Relaxed surfaces of Na3N8Hf4In2F (P-3m1)

Miller indices refer to the conventional cell with roughly a = 3.3 Å, c = 24.6 Å. A slab's termination, or an adsorbate's site, needn't be the most stable one. Unless it was free, the lattice is the bulk crystal's, which may come from another functional.

A (0001) slab (2 F, 8 Hf, 4 In, 16 N and 6 Na atoms), relaxed in r2SCAN:
36
Lattice="3.2585 0 0 0 5.6438 0 0 0 39.6361" pbc="T T F"
Na 0 0.066 7.804
N 1.629 4.74 9.245
N 0 1.848 9.324
Hf 0 3.734 10.167
Hf 1.629 0.958 10.293
N 1.629 2.843 11.619
N 0 5.638 11.661
In 0 1.889 13.007
In 1.629 4.699 12.993
N 1.629 0.946 14.361
N 0 3.757 14.36
Hf 0 0.001 15.763
Hf 1.629 2.822 15.769
N 0 1.88 16.726
N 1.629 4.705 16.721
Na 1.629 0.94 18.488
Na 0 3.763 18.488
F 1.629 2.822 19.818
F 0 5.643 19.818
Na 0 1.882 21.148
Na 1.629 4.702 21.148
N 1.629 0.942 22.91
N 0 3.761 22.915
Hf 0 0 23.867
Hf 1.629 2.82 23.873
N 0 1.876 25.275
N 1.629 4.709 25.276
In 1.629 0.933 26.629
In 0 3.766 26.643
N 1.629 2.828 27.975
N 0 5.623 28.017
Hf 0 1.864 29.343
Hf 1.629 4.731 29.469
N 1.629 0.974 30.312
N 0 3.725 30.391
Na 1.629 2.756 31.832

A (0001) slab (1 F, 4 Hf, 2 In, 8 N and 3 Na atoms), relaxed in r2SCAN with the first 10 atoms held:
18
Lattice="3.2585 0 0 -1.6292 2.8219 0 0 0 37.865" pbc="T T F"
N 1.629 0.941 12.585
Hf 0 0 13.991
N 0 1.881 14.949
Na 1.629 0.941 16.716
F 0 0 18.047
Na 0 1.881 19.378
N 1.629 0.941 21.145
Hf 0 0 22.103
N 0 1.881 23.509
In 1.629 0.941 24.87
N 0 1.881 7.595
Hf 1.629 0.941 8.366
N 0 0 9.897
In 0 1.881 11.18
N 0 0 26.247
Hf 0 1.881 27.637
N 1.629 0.941 28.61
Na 0 0 30.37

A (01-16) slab (5 F, 20 Hf, 10 In, 40 N and 15 Na atoms), relaxed in r2SCAN:
90
Lattice="3.2585 0 0 0 29.8933 0 0 0 24.7583" pbc="T T F"
Na 0 0.088 7.533
N 1.629 2.058 7.578
Na 0 13.303 7.611
Na 0 16.68 7.572
N 1.629 18.651 7.617
In 0 6.589 7.716
N 1.629 8.266 7.738
F 1.629 14.904 7.654
Hf 0 3.265 7.77
N 1.629 5.069 7.776
Hf 0 19.845 7.823
N 1.629 21.655 7.843
In 0 23.168 7.779
N 1.629 24.845 7.8
Hf 0 9.857 7.924
N 1.629 11.199 7.919
Hf 0 26.437 7.976
N 1.629 27.774 7.968
N 0 3.576 9.847
Na 1.629 14.963 9.917
N 0 20.15 9.904
Na 1.629 1.597 10.001
Hf 1.629 4.882 10.042
N 0 9.887 10
Hf 1.629 11.647 10.006
F 0 16.527 10.03
Na 1.629 18.135 10.046
Hf 1.629 28.233 10.037
N 0 6.6 10.113
In 1.629 8.167 10.077
Hf 1.629 21.445 10.099
In 1.629 24.741 10.134
N 0 26.473 10.055
N 0 12.926 10.191
N 0 23.18 10.184
N 0 29.506 10.256
N 1.629 5.177 12.183
N 1.629 21.746 12.246
N 1.629 11.473 12.301
Hf 0 13.267 12.309
Na 0 16.547 12.32
Na 0 3.197 12.379
Hf 0 6.461 12.392
N 1.629 8.233 12.396
In 0 9.853 12.358
F 1.629 18.143 12.379
Na 0 19.739 12.438
Hf 0 23.019 12.449
In 0 26.434 12.4
N 1.629 28.054 12.362
Hf 0 29.825 12.366
N 1.629 14.541 12.512
N 1.629 24.814 12.458
N 1.629 1.216 12.575
N 0 6.78 14.502
In 1.629 11.546 14.624
N 0 13.107 14.574
N 0 23.36 14.567
N 0 29.687 14.645
Hf 1.629 1.512 14.717
Hf 1.629 8.054 14.722
N 0 9.813 14.704
Hf 1.629 14.842 14.659
Na 1.629 18.152 14.713
F 0 19.76 14.728
In 1.629 28.12 14.681
Na 1.629 4.796 14.757
Na 1.629 21.323 14.841
Hf 1.629 24.64 14.752
N 0 26.4 14.759
N 0 2.817 14.911
N 0 16.137 14.855
N 1.629 8.513 16.79
Hf 0 9.849 16.782
N 1.629 25.087 16.84
Hf 0 26.429 16.834
N 1.629 14.631 16.916
Hf 0 16.441 16.935
N 1.629 1.325 16.982
Hf 0 3.128 16.988
N 1.629 11.442 16.958
In 0 13.119 16.979
N 1.629 28.02 17.02
In 0 29.698 17.043
N 1.629 17.636 17.141
F 1.629 21.383 17.104
Na 0 22.983 17.147
N 1.629 4.335 17.18
Na 0 6.305 17.226
Na 0 19.607 17.186
